Relaxed structures: amorphous Zn41Sn30Si29 oxide

A learned potential made each cell by melting and quenching, and DFT then relaxed it at 0 K.

A cell of the glass, with its volume free (O62Si11Sn12Zn16), relaxed in r2SCAN+rVV10:
101
Lattice="10.7828 0 0 0 10.7828 0 0 0 10.7828" pbc="T T T"
Sn 10.567 9.826 0.031
Si 1.61 1.766 0.129
Si 7.31 9.125 0.203
O 3.925 9.352 0.168
O 1.188 5.295 0.346
Si 4.124 0.131 0.447
Si 6.051 3.992 0.441
Zn 3.038 4.574 0.535
Sn 2.683 7.855 0.503
O 6.915 2.573 0.596
Zn 7.958 6.457 0.79
O 9.85 6.539 0.782
O 2.648 0.727 0.935
O 8.823 9.298 0.873
O 0.775 2.57 1.23
O 9.448 4.015 1.22
Si 10.622 5.193 1.25
O 3.749 6.436 1.426
O 6.383 8.981 1.522
O 4.975 0.544 1.813
O 10.746 10.7 1.815
O 5.663 4.599 1.857
O 3.05 3.588 2.226
O 1.826 8.466 2.241
Zn 7.734 2.324 2.369
Sn 5.298 6.452 2.622
O 7.316 6.584 2.645
O 7.872 0.489 2.735
Zn 1.715 10.429 2.729
Zn 3.985 1.942 2.893
O 0.254 5.198 2.85
Sn 1.318 3.222 3.124
Sn 6.104 10.124 3.105
Zn 0.688 7.228 3.232
Sn 9.439 9.96 3.151
O 9.629 7.968 3.394
O 2.142 1.432 3.724
O 7.439 3.654 3.698
O 5.282 8.249 3.666
Zn 9.267 4.454 3.929
O 10.332 2.836 4.057
O 4.841 2.944 4.289
O 0.469 9.989 4.276
O 4.866 0.274 4.414
O 5.392 5.515 4.411
Sn 7.965 7.373 4.388
O 7.706 9.45 4.405
Si 6.036 3.997 4.472
O 2.072 4.253 5.004
O 3.037 7.652 4.991
O 0.744 6.752 5.182
Zn 1.169 0.776 5.329
O 8.776 5.772 5.256
Sn 4.837 7.834 5.652
Zn 3.599 3.238 5.798
Sn 1.497 8.63 5.843
O 2.667 10.328 5.769
Si 4.194 0.094 5.913
Si 1.315 5.395 5.93
O 6.703 7.37 5.92
Zn 10.178 2.792 6.019
O 6.368 3.795 6.088
O 7.371 1.226 6.193
Zn 7.149 10.165 6.309
O 10.781 4.626 6.492
O 10.495 9.191 6.501
O 5.159 9.688 6.541
O 4.07 1.459 6.809
O 0.38 1.463 6.863
Si 7.156 2.603 6.941
O 8.616 3.332 7.134
Sn 9.081 5.39 7.296
O 2.138 5.822 7.253
O 8.03 8.93 7.438
O 4.006 4.006 7.539
Zn 5.551 5.122 7.524
O 4.563 6.916 7.506
O 2.277 8.36 7.681
Si 9.607 8.773 7.753
O 7.267 5.734 8.001
Si 2.981 6.964 8.066
O 9.873 7.193 8.126
Zn 6.964 7.589 8.348
O 6.336 2.51 8.375
Zn 10.335 1.014 8.454
Sn 4.179 2.505 8.789
O 9.868 9.846 8.947
O 9.893 4.828 9.115
O 8.903 1.772 9.575
O 3.017 6.682 9.649
Zn 6.948 1.217 9.794
O 2.415 2.68 9.836
Zn 0.103 6.528 9.754
O 4.673 0.953 9.944
O 6.916 10.188 9.898
O 0.706 0.702 10.057
Sn 8.786 3.608 10.165
O 4.72 3.877 10.307
O 7.221 7.668 10.258
O 0.93 8.278 10.375
O 7.242 4.886 10.524

A cell of the glass, with its volume free (O60Si11Sn11Zn16), relaxed in r2SCAN+rVV10:
98
Lattice="10.583 0 0 0 10.583 0 0 0 10.583" pbc="T T T"
O 10.183 0.262 0.26
Sn 2.317 1.469 0.386
O 0.629 8.455 0.426
O 4.038 10.227 0.537
O 4.117 2.297 0.592
O 1.241 3.193 0.628
Zn 10.262 6.834 0.662
Sn 3.211 6.503 1.055
Sn 5.512 0.805 1.166
O 7.285 10.364 1.235
O 8.442 2.716 1.263
Zn 6.805 5.887 1.448
O 8.767 5.886 1.396
Si 7.584 8.745 1.438
O 4.819 5.425 1.518
O 1.449 5.695 1.567
O 1.75 0.401 1.955
Si 1.318 4.115 2.03
O 9.04 8.648 2.138
Zn 10.581 10.028 2.072
O 6.485 7.824 2.217
O 6.037 2.257 2.39
Zn 3.112 9.694 2.382
O 2.968 7.8 2.546
Si 7.527 2.929 2.598
O 2.704 3.678 2.733
Zn 4.909 3.942 2.793
O 10.575 3.93 2.874
O 7.075 4.443 2.889
O 4.964 10.249 3.102
Zn 9.402 5.509 3.185
O 8.336 2.12 3.747
O 10.443 7.09 3.835
Zn 5.83 8.513 3.904
O 10.155 10.242 3.937
O 3.53 1.469 4.017
Zn 1.69 7.435 3.957
O 7.487 9.586 4.181
Sn 9.133 8.446 4.377
Si 4.685 0.518 4.524
Zn 9.998 3.043 4.608
Sn 2.73 3.126 4.722
O 4.551 4.12 4.651
O 1.038 2.059 4.837
O 8.988 4.651 4.907
O 2.119 9.398 4.91
O 5.961 1.407 5.044
O 4.511 7.721 5.041
Sn 7.87 0.727 5.122
O 1.802 4.823 5.142
O 8.034 7.039 5.348
Sn 0.697 0.21 5.524
Zn 4.924 5.916 5.467
O 4.366 10.075 5.734
Si 8.104 5.514 5.939
O 2.172 7.228 5.872
Si 3.352 8.664 5.872
Zn 5.591 3.214 6.048
O 9.372 1.63 6.147
O 6.51 5.096 6.184
O 9.697 9.47 6.236
Si 2.19 5.69 6.449
O 3.51 2.64 6.623
O 7.339 10.249 6.758
O 3.728 5.496 6.996
O 1.773 0.588 7.143
O 8.628 5.004 7.43
O 6.727 2.53 7.456
Zn 8.774 2.976 7.495
O 3.421 8.52 7.535
O 1.214 5.258 7.649
Si 2.867 1.625 7.687
Si 8.858 9.56 7.701
O 8.037 8.178 8.01
Sn 6.31 0.718 8.174
O 4.153 0.776 8.371
Zn 6.955 5.111 8.411
Zn 4 6.512 8.568
O 10.284 9.319 8.587
O 5.942 6.789 8.72
O 8.291 0.162 8.792
O 2.193 2.447 8.981
O 5.798 9.411 8.992
Si 6.82 8.09 9.056
Sn 3.71 9.485 9.239
O 9.336 2.809 9.323
Sn 1.365 4.346 9.383
O 1.88 10.383 9.715
O 3.202 5.068 9.967
O 10.399 5.335 9.988
Si 0.397 9.658 9.967
O 6.477 1.504 10.069
O 3.521 7.687 10.081
O 6.726 4.575 10.236
Sn 8.534 1.339 10.398
Zn 4.907 3.992 10.521
O 7.547 8.088 10.514
Zn 8.797 4.366 10.58

A cell of the glass, with its volume free (O61Si11Sn12Zn15), relaxed in r2SCAN+rVV10:
99
Lattice="10.7548 0 0 0 10.7548 0 0 0 10.7548" pbc="T T T"
Zn 9.457 4.545 0.248
Si 6.977 7.117 0.409
Zn 7.722 2.197 0.522
O 6.177 3.513 0.509
Zn 3.26 10.615 0.512
O 0.402 8.725 0.613
O 7.624 0.26 0.74
O 8.034 5.972 0.811
O 2.505 6.216 0.751
Si 1.172 2.158 0.99
Sn 4.355 2.708 1.216
O 3.55 8.861 1.297
Zn 9.51 10.64 1.317
O 2.634 1.51 1.39
O 1.091 3.66 1.599
O 6.349 8.069 1.599
O 8.719 3.466 1.735
O 0.044 1.3 1.786
Sn 1.775 7.869 1.835
Zn 7.202 4.656 1.964
Zn 6.474 0.339 2.265
O 4.063 4.182 2.474
Sn 2.331 5.01 2.526
O 0.657 6.307 2.539
O 5.43 1.904 2.654
Zn 9.907 2.739 3.02
Sn 4.917 8.031 3.047
O 3.272 6.878 3.115
O 9.371 9.952 3.092
O 1.66 9.03 3.447
O 5.349 10.025 3.398
O 7.74 1.304 3.567
O 8.764 6.511 3.658
O 6.715 4.797 3.791
Zn 0.548 10.475 3.849
Zn 6.471 2.833 3.989
Si 8.846 0.309 4.149
Sn 10.485 5.714 4.241
O 1.567 4.499 4.318
O 10.19 1.233 4.445
O 6.325 7.387 4.42
Si 7.423 6.109 4.499
O 9.736 3.909 4.602
O 3.921 8.802 4.828
Si 4.6 10.299 4.867
O 3.478 0.694 5.02
Sn 2.063 8.211 5.424
O 8.368 10.344 5.527
O 0.752 6.73 5.607
O 0.455 9.511 5.617
Zn 10.616 2.706 5.823
O 6.4 2.427 5.922
Zn 2.233 5.028 5.996
O 7.881 5.947 6.015
Zn 6.608 8.637 6.031
O 3.429 6.566 6.129
O 5.688 10.351 6.057
O 3.762 3.046 6.186
Si 2.955 1.598 6.312
O 1.411 1.816 6.342
O 5.465 4.887 6.441
Zn 7.299 0.825 6.661
Si 5.3 3.311 6.71
Si 4.701 6.204 7.043
Sn 9.82 9.591 6.958
O 2.606 9.102 7.128
O 8.176 8.518 7.257
O 5.811 7.332 7.36
O 9.546 0.766 7.48
O 3.454 0.924 7.702
O 10.316 3.439 7.712
O 1.558 5.092 7.834
O 9.755 6.114 7.948
Sn 7.841 6.641 7.886
O 5.417 2.88 8.307
Si 10.717 4.913 8.292
O 6.914 0.349 8.531
O 4.17 5.576 8.483
O 10.711 8.726 8.551
Si 2.86 9.051 8.672
Sn 5.026 0.755 8.805
O 7.253 5.075 8.876
Sn 10.184 1.83 9.008
O 4.35 9.533 9.228
O 2.697 7.564 9.344
Sn 5.542 4.542 9.647
Sn 2.394 5.46 9.663
O 1.892 10.04 9.662
O 8.852 2.883 9.921
O 0.301 4.97 9.92
O 7.558 8.003 9.914
Si 0.342 9.462 9.922
Zn 7.659 9.91 9.858
O 1.043 2.088 10.121
O 9.959 10.649 10.103
O 3.647 3.942 10.345
Zn 4.295 7.805 10.554
O 4.738 1.067 10.723
O 5.553 6.378 10.682

A cell of the glass, with its volume free (O60Si11Sn11Zn16), relaxed in r2SCAN+rVV10:
98
Lattice="10.7842 0 0 0 10.7842 0 0 0 10.7842" pbc="T T T"
O 4.366 2.949 0.35
O 0.754 4.887 0.391
Zn 6.341 2.273 0.502
O 0.544 10.676 0.497
O 6.688 7.607 0.84
O 8.424 10.108 0.837
Sn 10.069 6.085 0.97
Si 2.329 7.297 0.998
O 3.318 6.002 1.098
Zn 2.394 10.356 1.109
O 5.473 10.453 1.241
Sn 9.693 0.819 1.471
Zn 1.431 3.356 1.492
O 3.093 8.599 1.575
O 7.918 1.985 1.723
O 5.664 5.091 1.709
O 0.932 7.125 1.919
Sn 6.969 9.28 1.944
O 10.593 2.533 2.078
Zn 3.888 2.235 2.22
O 8.852 5.278 2.235
O 2.571 0.898 2.468
Zn 7.061 6.089 2.747
O 5.63 2.392 2.754
O 2.809 3.772 2.811
Zn 9.17 3.517 2.87
O 8.171 7.939 2.883
Sn 4.061 5.279 2.956
Si 7.046 1.814 3.123
O 10.066 0.104 3.387
O 7.117 0.19 3.389
Zn 3.737 8.425 3.414
O 5.611 8.748 3.351
Zn 0.747 8.284 3.537
O 2.144 9.485 3.896
Si 2.599 0.265 3.988
O 7.872 2.785 4.138
O 5.605 5.655 4.21
O 3.229 6.682 4.234
Si 8.593 7.869 4.458
O 4.09 0.36 4.551
O 10.161 7.873 4.623
Si 10.621 0.589 4.825
O 1.437 1.04 4.837
O 8.097 6.289 4.804
Sn 5.874 10.139 4.792
O 7.627 8.929 5.312
O 9.965 1.897 5.566
O 4.597 8.742 5.676
Sn 4.661 6.528 5.803
O 6.391 0.947 5.86
O 10.534 10.164 5.938
Zn 8.059 2.262 5.986
Si 7.833 6.037 6.394
O 4.119 4.736 6.508
O 6.406 6.743 6.78
Zn 0.48 2.309 6.922
O 2.093 9.372 6.897
O 8.074 4.583 7.003
O 8.953 7.089 6.996
Si 3.687 9.117 7.024
Zn 7.476 8.653 7.278
Si 0.621 9.951 7.286
O 1.92 3.489 7.496
O 3.73 7.516 7.49
Si 3.518 3.851 7.681
O 4.425 10.374 7.68
Sn 5.936 0.969 7.796
O 7.521 2.233 7.845
O 0.824 0.625 7.985
O 4.347 2.489 8.089
O 7.409 10.35 8.074
O 10.225 3.225 8.44
O 0.69 6.067 8.435
O 10.67 8.953 8.384
Zn 2.535 6.75 8.705
Sn 9.673 7.068 8.807
Sn 8.295 3.74 8.875
O 3.312 4.777 9.111
O 7.694 7.827 9.136
Sn 0.967 4.251 9.255
O 5.465 6.387 9.593
Zn 0.265 1.281 9.689
Zn 8.14 10.739 9.746
Zn 3.38 1.908 9.77
O 9.141 5.353 9.843
O 5.399 8.975 9.804
O 5.914 0.85 9.853
Si 6.352 7.658 10.045
O 6.706 3.797 10.093
O 3.457 0.045 10.327
O 9.25 1.456 10.297
O 1.623 2.592 10.278
O 1.958 7.717 10.262
Zn 0.482 9.066 10.298
Si 5.011 10.382 10.491
Sn 4.959 4.824 10.633
O 9.926 7.727 10.692

A cell of the glass, with its volume free (O59Si11Sn11Zn15), relaxed in r2SCAN+rVV10:
96
Lattice="10.7345 0 0 0 10.7345 0 0 0 10.7345" pbc="T T T"
O 10.403 7.87 0.004
Sn 1.818 2.257 0.21
Zn 9.934 0.854 0.301
Zn 5.063 1.31 0.273
O 8.863 4.51 0.378
Si 5.133 8.667 0.61
O 2.167 4.231 0.768
O 4.353 10.123 0.766
Si 7.324 10.378 0.804
O 6.443 5.557 0.851
O 6.722 8.836 0.855
O 8.925 10.074 0.872
O 8.303 2.077 1.024
Zn 4.898 4.313 1.157
O 3.001 1.388 1.517
O 0.251 2.003 1.478
Si 7.882 5.216 1.498
O 5.551 2.6 1.628
O 4.411 7.679 1.612
Zn 9.328 8.222 1.597
O 1.865 9.656 1.595
Si 3.193 10.569 1.915
O 6.716 0.254 2.208
O 8.728 6.393 2.223
Si 2.141 4.73 2.34
O 3.734 5.144 2.569
O 1.164 6.021 2.568
Sn 7.207 2.149 2.709
Zn 1.344 8.173 2.652
O 7.548 4.168 2.755
O 1.81 3.509 3.311
O 10.297 8.14 3.318
Sn 0.158 2.415 3.42
Sn 4.341 6.838 3.393
O 3.819 10.441 3.356
O 8.99 1.646 3.825
Sn 10.271 6.214 3.898
O 6.198 6.882 3.896
O 2.769 7.935 3.879
Zn 5.558 10.304 3.921
O 9.999 4.19 4.033
Zn 7.179 5.293 4.229
O 7.353 9.946 4.514
O 0.99 1.074 4.629
O 6.555 1.961 4.714
Zn 7.498 8.118 4.786
O 8.533 6.468 5.114
O 4.986 4.049 5.334
O 3.8 6.273 5.461
O 4.804 9.089 5.455
Sn 8.402 0.501 5.59
O 0.73 6.439 5.565
Zn 9.299 3.549 5.714
Si 6.202 3.088 5.847
Sn 3.016 8.191 5.813
Si 0.789 0.156 5.941
O 7.453 4.217 5.918
O 10.06 10.222 5.972
O 1.884 9.712 6.308
Si 4.44 5.142 6.452
O 8.941 2.003 6.803
O 7.062 8.053 6.792
O 10.584 4.267 6.968
Si 0.273 5.839 7.021
Sn 7.696 6.209 7.103
O 7.213 0.004 7.231
Sn 5.701 9.434 7.208
O 1.159 1.109 7.286
O 5.868 2.44 7.264
O 5.715 5.607 7.366
O 3.426 4.369 7.464
O 9.678 6.661 7.558
O 3.839 7.801 7.603
O 4.352 10.697 7.847
Zn 10.669 2.581 8.034
O 1.382 6.129 8.146
Zn 7.339 1.537 8.431
Sn 2.526 0.253 8.523
Zn 4.529 2.915 8.497
O 7.712 6.191 9.081
Si 3.462 7.916 9.173
O 1.366 3.312 9.272
Sn 2.528 4.944 9.298
O 2.359 9.114 9.285
Zn 9.433 6.927 9.501
O 3.514 1.686 9.648
O 9.487 2.215 9.576
O 7.093 3.234 9.552
Zn 6.207 5.132 9.582
O 4.947 8.335 9.753
O 4.428 4.317 9.927
O 1.049 0.508 10.031
O 2.998 6.693 10.082
O 6.726 0.416 10.229
Si 8.416 3.064 10.468
Zn 0.93 9.258 10.619

A cell of the glass, with its volume free (O62Si11Sn12Zn16), relaxed in r2SCAN+rVV10:
101
Lattice="10.8352 0 0 0 10.8352 0 0 0 10.8352" pbc="T T T"
O 10.249 2.346 0.04
O 4.892 7.412 0.123
Zn 1.316 9.724 0.143
O 7.127 6.05 0.233
O 4.263 1.385 0.363
O 9.87 6.772 0.648
Sn 8.912 8.583 1.04
Sn 6.391 1.016 1.183
Zn 1.002 5.979 1.17
O 6.466 2.981 1.326
Si 0.2 2.574 1.416
O 1.376 1.506 1.516
O 8.098 0.02 1.637
O 0.782 4.071 1.701
O 2.371 9.861 1.729
Sn 6.029 6.692 1.758
O 4.486 5.338 2.016
Sn 3.164 0.827 2.097
O 7.399 8.105 2.324
O 5.172 0.039 2.399
O 10.113 9.233 2.457
O 9.893 2.193 2.57
O 3.64 2.792 2.622
O 1.799 7.02 2.602
O 7.078 5.17 2.916
Sn 5.37 3.792 3.001
Sn 9.559 0.244 3.076
O 4.875 7.728 3.068
Zn 1.215 9.045 3.052
Zn 2.04 3.606 3.234
Zn 6.056 9.229 3.263
O 9.812 5.473 3.502
Sn 3.487 6.402 3.656
Si 8.289 5.306 4.032
O 0.443 10.793 4.02
O 3.092 0.661 4.133
O 6.002 2.294 4.115
Zn 10.108 3.392 4.159
Zn 0.437 6.409 4.309
Zn 4.931 0.766 4.505
O 2.039 5.154 4.475
O 8.399 0.552 4.619
O 4.797 5.07 4.609
O 0.937 2.725 4.695
O 8.394 3.862 4.82
O 0.992 8.215 4.849
O 6.06 10.107 4.958
O 7.763 6.457 5.06
Sn 1.533 0.767 5.429
O 3.433 7.459 5.492
Zn 7.178 2.6 5.598
Si 7.468 10.538 5.668
Zn 6.077 5.635 5.885
Si 2.165 8.453 5.933
Zn 1.839 3.924 6.086
O 8.216 9.232 6.195
O 2.565 9.967 6.252
O 10.201 6.203 6.396
O 7.034 0.94 6.673
O 2.322 2.125 6.755
Sn 8.505 7.357 6.78
O 6.359 3.843 6.878
Zn 3.42 6.249 7.038
O 0.184 0.409 7.102
O 6.58 6.866 7.283
O 1.53 5.325 7.408
O 1.738 7.746 7.354
O 3.867 4.432 7.614
Si 0.453 6.695 7.566
O 10.214 8.236 7.604
Si 5.312 3.913 8.09
Sn 1.326 1.605 8.397
O 10.665 2.989 8.415
Zn 7.133 1.467 8.463
Sn 10.266 9.947 8.572
O 4.171 6.997 8.681
O 5.847 9.114 8.654
Zn 3.943 9.581 8.705
O 8.328 10.439 8.713
O 3.334 0.535 8.81
O 5.165 2.443 8.857
O 8.429 6.81 8.952
Zn 2.373 4.695 9.109
O 0.149 6.361 9.147
O 5.878 4.854 9.283
Sn 6.269 6.903 9.314
O 8.062 2.726 9.463
Si 7.031 9.836 9.499
O 0.736 0.219 9.648
O 2.571 2.801 9.61
Si 9.621 3.142 9.629
Si 3.884 1.779 9.677
Si 9.591 6.233 9.957
O 2.718 8.691 9.973
O 6.419 0.376 10.126
O 9.373 4.647 10.183
Si 3.449 7.258 10.156
O 7.4 8.675 10.539
O 10.273 9.146 10.467
O 2.478 6.01 10.562
Zn 7.106 4.118 10.693
